Relaxed structures: CdI2 on GeSe

In the stack, the two sheets are strained by up to about 3% to share a cell.

The stack (Cd13Ge24I26Se24), relaxed in r2SCAN+rVV10:
87
Lattice="11.3044 0 0 3.9014 18.209 0 0 0 23.5727" pbc="T T F"
Ge 1.891 2.002 6.989
Ge 5.661 2.002 7.008
Ge 9.429 2.003 7.013
Ge 1.927 6.555 7.012
Ge 5.697 6.557 7.014
Ge 9.462 6.556 7.014
Ge 5.727 11.108 6.995
Ge 9.493 11.105 7.002
Ge 13.264 11.107 7.015
Ge 5.758 15.658 6.976
Ge 9.527 15.655 6.996
Ge 13.297 15.658 7.012
Se 3.779 0.273 7.121
Se 7.545 0.272 7.12
Se 11.309 0.269 7.13
Se 3.813 4.826 7.092
Se 7.58 4.82 7.094
Se 11.346 4.823 7.131
Se 3.84 9.375 7.077
Se 7.609 9.371 7.093
Se 11.377 9.375 7.129
Se 3.872 13.925 7.105
Se 7.643 13.925 7.119
Se 11.411 13.928 7.131
Se 1.917 2.54 9.448
Se 5.774 16.195 9.433
Se 9.445 2.545 9.485
Se 5.679 2.55 9.478
Se 1.949 7.096 9.485
Se 5.711 7.095 9.491
Se 9.474 7.097 9.49
Se 5.742 11.64 9.466
Se 9.506 11.653 9.473
Se 13.284 11.65 9.495
Se 9.54 16.209 9.461
Se 13.312 16.202 9.487
Ge 3.793 4.287 9.559
Ge 7.562 4.296 9.566
Ge 11.336 4.279 9.6
Ge 3.833 8.844 9.55
Ge 7.598 8.848 9.568
Ge 11.368 8.832 9.6
Ge 3.872 13.391 9.576
Ge 7.63 13.391 9.59
Ge 11.4 13.386 9.603
Ge 3.9 17.938 9.6
Ge 7.657 17.939 9.588
Ge 11.429 17.945 9.591
I 5.151 1.095 13.12
I 1.086 2.507 13.133
I 8.36 3.903 13.132
I 4.315 5.312 13.127
I 11.562 6.709 13.117
I 7.514 8.094 13.133
I 3.462 9.516 13.133
I 10.734 10.908 13.121
I 6.684 12.308 13.133
I 13.925 13.714 13.122
I 9.89 15.101 13.126
I 5.84 16.519 13.143
I 13.101 17.92 13.118
Cd 7.564 1.567 14.846
Cd 3.516 2.97 14.841
Cd 10.781 4.373 14.848
Cd 6.725 5.77 14.849
Cd 2.674 7.177 14.845
Cd 9.943 8.576 14.843
Cd 5.891 9.976 14.849
Cd 13.137 11.378 14.847
Cd 9.105 12.779 14.841
Cd 5.05 14.177 14.849
Cd 12.303 15.576 14.842
Cd 8.263 16.981 14.847
Cd 0.306 0.17 14.851
I 2.729 0.644 16.562
I 9.981 2.037 16.562
I 5.935 3.439 16.558
I 1.892 4.842 16.559
I 9.147 6.239 16.557
I 5.098 7.645 16.56
I 12.355 9.039 16.565
I 8.309 10.441 16.556
I 4.26 11.845 16.557
I 11.518 13.243 16.566
I 7.468 14.645 16.562
I 14.722 16.043 16.558
I 10.68 17.445 16.56
